Relaxed structures from a DFT study of the aqueous cleavage of the Si-N bond of Si(NH2)2F-NHSiH3 (a cluster model of silicon nitride) by OH⁻; 4 further explicit waters

They can include metastable forms and fragments. Learned potentials proposed many of the starting structures.

The reactants' complex (1 F, 17 H, 3 N, 5 O and 2 Si atoms, charge -1, singlet), relaxed in B3LYP-D4 in a continuum of water:
28
pbc="F F F"
N 0.821 2.24 -1.043
Si 1.031 1.365 0.418
N -0.288 1.767 1.428
F 2.458 1.776 1.111
N 1.196 -0.31 0.196
Si 2.594 -1.325 0.325
O -1.283 -2.015 0.002
O -2.539 0.284 0.224
O -1.661 1.291 -2.213
O -0.594 -1.95 2.547
O -0.795 -1.43 -2.57
H 0.671 3.248 -0.975
H 1.495 2.056 -1.788
H -0.636 2.727 1.414
H -0.28 1.422 2.388
H 0.33 -0.831 0.009
H 2.269 -2.628 -0.303
H 3.754 -0.714 -0.372
H 3.005 -1.572 1.733
H -1.859 -2.79 -0.066
H -1.86 0.808 0.705
H -2.115 -0.633 0.142
H -2.097 0.959 -1.391
H -0.809 1.658 -1.875
H -0.853 -1.983 1.568
H 0.069 -1.245 2.594
H -0.961 -1.684 -1.613
H -1.061 -0.488 -2.596

The products' complex (1 F, 17 H, 3 N, 5 O and 2 Si atoms, charge -1, singlet), relaxed in B3LYP-D4 in a continuum of water:
28
pbc="F F F"
N -1.383 0.407 1.906
Si -1.78 0.785 0.261
N -2.76 -0.474 -0.41
F -2.7 2.133 0.457
N 1.355 -1.111 0.197
Si 2.903 -1.311 -0.555
O 0.939 1.934 2.627
O -0.537 1.083 -0.671
O 1.561 2.514 -0.061
O -0.848 -2.62 -0.865
O -0.317 -0.401 -2.885
H -1.012 -0.529 2.075
H -2.109 0.588 2.601
H -3.561 -0.784 0.141
H -3.051 -0.369 -1.383
H 1.335 -1.196 1.215
H 3.454 -2.629 -0.151
H 3.914 -0.273 -0.203
H 2.711 -1.276 -2.024
H 0.117 1.42 2.421
H 0.823 -0.272 -0.075
H 0.729 2.005 -0.321
H 1.386 3.434 -0.308
H 1.255 2.21 1.739
H -1.552 -1.954 -0.667
H -0.033 -2.218 -0.475
H -0.442 -1.287 -2.502
H -0.395 0.192 -2.085

An intermediate (1 F, 17 H, 3 N, 5 O and 2 Si atoms, charge -1, singlet), relaxed in B3LYP-D4 in a continuum of water:
28
pbc="F F F"
N -1.498 0.588 1.312
Si -0.357 -0.398 -0.138
N -1.399 0.367 -1.336
F 0.441 -1.3 -1.394
N -0.797 -1.897 0.649
Si -0.389 -3.477 0.106
O 0.943 0.437 0.362
O 0.472 3.043 0.588
O 0.128 2.546 -2.338
O 1.711 -0.024 2.819
O 2.533 1.261 -1.524
H -1.45 1.6 1.163
H -1.107 0.421 2.243
H 1.603 -0.977 2.954
H -2.307 0.726 -1.046
H -1.332 -1.864 1.513
H -0.96 -4.439 1.091
H 1.073 -3.744 0.036
H -0.958 -3.828 -1.224
H -2.488 0.329 1.351
H 0.67 2.058 0.566
H 0.285 3.226 -0.351
H -0.458 1.815 -1.997
H 1.412 0.133 1.864
H -1.521 -0.163 -2.198
H 1.028 2.18 -2.199
H 2.779 0.51 -2.082
H 1.945 0.869 -0.791

An intermediate (1 F, 17 H, 3 N, 5 O and 2 Si atoms, charge -1, singlet), relaxed in B3LYP-D4 in a continuum of water:
28
pbc="F F F"
N -0.19 -2.251 -0.345
Si 0.193 -0.547 -0.614
N 1.421 -0.048 -1.782
F -1.003 -0.527 -1.921
N -0.763 0.677 0.185
Si -2.216 1.382 -0.389
O 0.065 -1.162 3.108
O 1.599 2.711 -1.629
O -2.108 -2.326 1.648
O 1.36 -0.508 0.756
O 2.428 2.024 1.024
H -0.561 -2.757 -1.148
H 0.528 -2.82 0.103
H 2.389 -0.276 -1.559
H 1.238 -0.292 -2.754
H -0.425 1.017 1.081
H -2.656 2.376 0.633
H -2.079 2.124 -1.673
H -3.343 0.424 -0.562
H 0.569 -0.908 2.296
H 0.697 3.064 -1.592
H 1.48 1.716 -1.731
H -2.757 -1.633 1.455
H -1.461 -2.292 0.877
H 2.105 -1.118 0.66
H -0.753 -1.562 2.743
H 2.183 2.404 0.154
H 2.061 1.107 0.976

An intermediate (1 F, 17 H, 3 N, 5 O and 2 Si atoms, charge -1, singlet), relaxed in B3LYP-D4 in a continuum of water:
28
pbc="F F F"
N 0.031 -2.158 1.918
Si 0.294 -0.669 1.101
N -0.501 0.844 1.489
F 1.61 -0.282 2.167
N -1.343 -1.131 -0.113
Si -1.069 -2.388 -1.354
O 1.244 -0.686 -0.257
O 3.046 1.994 1.412
O 0.77 1.105 -2.069
O 0.838 2.824 -0.078
O -1.802 1.125 -1.938
H 0.56 -2.388 2.754
H -0.768 -2.768 1.79
H -1.503 0.932 1.338
H -0.275 1.22 2.409
H -2.152 -1.357 0.477
H -2.387 -2.947 -1.746
H -0.436 -1.756 -2.526
H -0.23 -3.471 -0.804
H 1.066 -0.012 -1.001
H 2.337 2.377 0.842
H 2.644 1.16 1.725
H -0.787 1.152 -2.063
H 1.239 1.08 -2.914
H 0.302 2.216 0.495
H 0.904 2.283 -0.923
H -1.605 -0.263 -0.621
H -2.025 1.963 -1.51

An intermediate (1 F, 17 H, 3 N, 5 O and 2 Si atoms, charge -1, singlet), relaxed in B3LYP-D4 in a continuum of water:
28
pbc="F F F"
N 0.414 0.939 2.627
Si 0.866 0.435 1.038
N 0.681 -1.251 0.554
F 2.507 0.168 1.499
N 1.367 1.54 -0.213
Si 2.982 1.855 -0.708
O -2.797 -0.84 1.402
O 0.874 -1.345 -2.2
O -0.958 0.76 0.504
O -3.334 -1.496 -0.968
O -1.544 0.09 -1.949
H 1.133 1.139 3.314
H -0.43 1.476 2.798
H 1.362 -1.887 0.967
H -0.246 -1.66 0.66
H 0.645 2.022 -0.744
H 2.917 2.772 -1.879
H 3.816 2.525 0.327
H 3.725 0.639 -1.136
H -3.585 -0.415 1.771
H 0.761 -2.272 -2.459
H 0.866 -1.352 -1.193
H -1.663 0.2 0.971
H -1.141 0.583 -0.48
H -3.156 -2.435 -1.118
H -3.064 -1.157 0.427
H -2.244 -0.591 -1.626
H -0.752 -0.44 -2.186
